Relaxed structures: P42/mnm IrO2(100) on Fm-3m Rh(110)

3 cells of IrO2(100) on 4 of Rh(110), with [01-1] along [1-10]; the film is strained by −1.9% and −2.0% in the plane and +2.6% along its normal. The learned potential PET-MAD placed the film on the substrate, for up to three pairs of terminations. DFT then relaxed up to 6 Å on each side of the interface, with the rest of the substrate held and the rest of the film rigid, and the same atoms of each slab alone.

The interface (18 Ir, 36 O and 36 Rh atoms), relaxed in r2SCAN+rVV10:
90
Lattice="5.3662 0 0 0 7.589 0 0 0 38.4" pbc="T T F"
Rh 0.005 3.792 6.525
Rh 2.688 3.792 6.525
Rh 0.005 7.587 6.525
Rh 2.688 7.587 6.525
Rh 1.343 1.897 7.728
Rh 4.026 1.897 7.728
Rh 1.343 5.692 7.728
Rh 4.026 5.692 7.728
Rh 0.002 0.001 9.087
Rh 2.685 0.001 9.087
Rh 0.002 3.796 9.087
Rh 2.685 3.796 9.087
Rh 1.342 1.897 10.458
Rh 4.025 1.897 10.458
Rh 1.342 5.692 10.458
Rh 4.025 5.692 10.458
Rh 0 0 11.754
Rh 2.683 0 11.754
Rh 0 3.795 11.754
Rh 2.683 3.795 11.754
Rh 1.342 1.905 13.098
Rh 4.029 1.895 13.095
Rh 1.337 5.686 13.094
Rh 4.019 5.696 13.096
Rh 2.685 3.791 14.415
Rh 0 7.585 14.426
Rh 5.363 3.804 14.481
Rh 2.681 7.579 14.486
Rh 1.357 1.87 15.765
Rh 4.036 1.88 15.755
Rh 1.33 5.695 15.789
Rh 4.02 5.714 15.761
Rh 0.028 0.025 16.983
Rh 2.703 3.744 16.951
Rh 5.278 3.863 17.192
Rh 2.676 7.587 17.214
O 5.253 1.13 18.614
O 1.585 3.61 18.557
O 3.38 6.323 18.672
Ir 1.656 1.741 19.26
Ir 3.381 4.394 19.287
Ir 5.138 6.897 19.403
O 3.308 2.542 20.054
O 5.036 5.066 20.119
O 1.478 7.571 20.141
O 4.153 0.012 20.931
O 0.589 2.528 20.852
O 2.369 5.062 20.889
Ir 4.259 1.848 21.619
Ir 0.688 4.343 21.632
Ir 2.466 6.89 21.653
O 2.615 1.109 22.467
O 4.401 3.631 22.457
O 0.82 6.144 22.472
O 5.289 1.101 23.113
O 1.723 3.623 23.112
O 3.509 6.153 23.122
Ir 1.562 1.838 23.941
Ir 3.354 4.366 23.942
Ir 5.141 6.897 23.941
O 1.401 0.054 24.783
O 3.19 2.584 24.783
O 4.979 5.114 24.783
O 4.082 0.058 25.403
O 0.505 2.587 25.403
O 2.294 5.117 25.403
Ir 4.245 1.844 26.242
Ir 0.668 4.373 26.242
Ir 2.456 6.903 26.242
O 2.618 1.095 27.091
O 4.406 3.624 27.091
O 0.829 6.154 27.091
O 5.3 1.098 27.704
O 1.722 3.627 27.704
O 3.511 6.157 27.704
Ir 1.566 1.841 28.557
Ir 3.355 4.37 28.557
Ir 5.144 6.9 28.557
O 1.438 0.034 29.369
O 3.227 2.564 29.369
O 5.015 5.093 29.369
O 4.092 0.055 30.013
O 0.515 2.585 30.013
O 2.304 5.114 30.013
Ir 4.218 1.867 30.861
Ir 0.641 4.397 30.861
Ir 2.429 6.927 30.861
O 2.88 0.918 31.878
O 4.668 3.448 31.878
O 1.091 5.978 31.878

The strained slab of P42/mnm IrO2(100) alone (18 Ir and 36 O atoms), relaxed in r2SCAN+rVV10:
54
Lattice="5.3662 0 0 0 7.589 0 0 0 26.88" pbc="T T F"
O 0.117 0.887 6.749
O 1.906 3.417 6.749
O 3.695 5.946 6.749
Ir 1.578 1.751 7.671
Ir 3.367 4.281 7.671
Ir 5.155 6.81 7.671
O 3.271 2.45 8.48
O 5.059 4.979 8.48
O 1.482 7.509 8.48
O 0.622 2.422 9.223
O 2.411 4.952 9.223
O 4.199 7.481 9.223
Ir 4.281 1.732 9.973
Ir 0.704 4.262 9.973
Ir 2.493 6.792 9.973
O 2.646 0.994 10.818
O 4.435 3.523 10.818
O 0.857 6.053 10.818
O 5.335 0.99 11.455
O 1.757 3.519 11.455
O 3.546 6.049 11.455
Ir 1.598 1.733 12.29
Ir 3.387 4.263 12.29
Ir 5.176 6.793 12.29
O 3.226 2.478 13.13
O 5.015 5.008 13.13
O 1.437 7.538 13.13
O 0.541 2.482 13.75
O 2.33 5.011 13.75
O 4.119 7.541 13.75
Ir 4.281 1.738 14.589
Ir 0.704 4.268 14.589
Ir 2.492 6.797 14.589
O 2.654 0.989 15.438
O 4.442 3.519 15.438
O 0.865 6.048 15.438
O 5.336 0.992 16.051
O 1.758 3.522 16.051
O 3.547 6.051 16.051
Ir 1.602 1.735 16.904
Ir 3.391 4.264 16.904
Ir 5.18 6.794 16.904
O 3.263 2.458 17.716
O 5.051 4.987 17.716
O 1.474 7.517 17.716
O 0.551 2.479 18.36
O 2.34 5.008 18.36
O 4.128 7.538 18.36
Ir 4.254 1.762 19.208
Ir 0.677 4.291 19.208
Ir 2.465 6.821 19.208
O 2.916 0.813 20.225
O 4.704 3.342 20.225
O 1.127 5.872 20.225
